Relaxed point defects in SnZrS3 (R-3)

Each is one defect in a periodic cell, named by the atoms that it adds and removes. Nearby atoms may have rearranged, and its site needn't be the most stable one. Unless it was free, the lattice is the bulk crystal's, which may come from another functional.

One S vacancy (S41Sn14Zr14), relaxed in r2SCAN+rVV10:
69
Lattice="3.3106 9.5569 -6.3682 -6.6212 7.6455 6.3682 9.9318 1.9114 6.3682" pbc="T T T"
Zr 3.025 9.551 -3.359
Sn 6.292 8.076 -2.397
S -0.848 13.465 -1.667
S 2.054 3.932 -1.62
S 2.105 11.095 -1.583
S 8.695 11.192 -1.591
S 2.536 7.714 -1.549
Sn 0.061 7.692 -0.346
Sn 3.245 13.3 -0.33
Sn 4.049 9.306 0.054
Sn 0.033 15.293 0.374
Sn 9.616 9.417 0.483
Sn -0.005 3.788 0.586
S 7.956 6.182 1.623
S 4.666 7.264 1.64
S 7.191 9.558 1.602
S 4.172 3.776 1.73
S -2 7.469 1.74
S -2.133 11.736 1.723
S 10.969 11.684 1.7
S 4.13 15.249 1.725
S 1.122 5.97 1.779
S 0.938 9.456 1.771
S 4.433 11.799 1.781
S 7.912 13.241 1.78
S 1.28 13.274 1.812
S 1.223 1.725 2.023
S -2.258 15.26 2.045
S 1.037 17.337 1.987
Zr -3.293 5.744 3.012
Zr 0.024 11.398 2.983
Zr 6.564 11.51 3.035
Zr 3.295 5.801 3.06
Zr 9.948 5.776 3.052
Zr 3.36 17.219 3.082
Zr 3.376 2.167 3.342
Zr 6.646 7.658 3.29
Zr 0 7.708 3.414
Zr 3.328 13.42 3.44
Zr -3.284 13.3 3.474
Zr 9.89 13.374 3.455
S 9.04 3.931 4.691
S -1.311 5.94 4.716
S 5.341 5.949 4.664
S -4.496 7.399 4.673
S 2.139 7.398 4.723
S 8.773 7.421 4.681
S 5.751 9.64 4.665
S -0.884 9.672 4.724
S 2.021 11.635 4.705
S 8.607 11.622 4.7
S -1.107 13.148 4.701
S 2.439 15.389 4.724
S 2.431 3.909 4.78
S 5.472 13.202 4.779
S 5.288 17.436 4.771
Sn 6.58 3.853 5.914
Sn -3.296 9.519 5.897
Sn 3.337 9.56 5.939
Sn 6.587 15.318 5.982
Sn 0.154 11.77 6.793
Sn 3.295 5.764 6.919
Sn 6.611 11.46 6.867
S 7.494 5.637 8.138
S 4.46 7.908 8.137
S 1.253 9.411 8.121
S 4.153 11.403 8.128
S 4.675 15.167 8.171
Zr 3.239 9.581 9.772
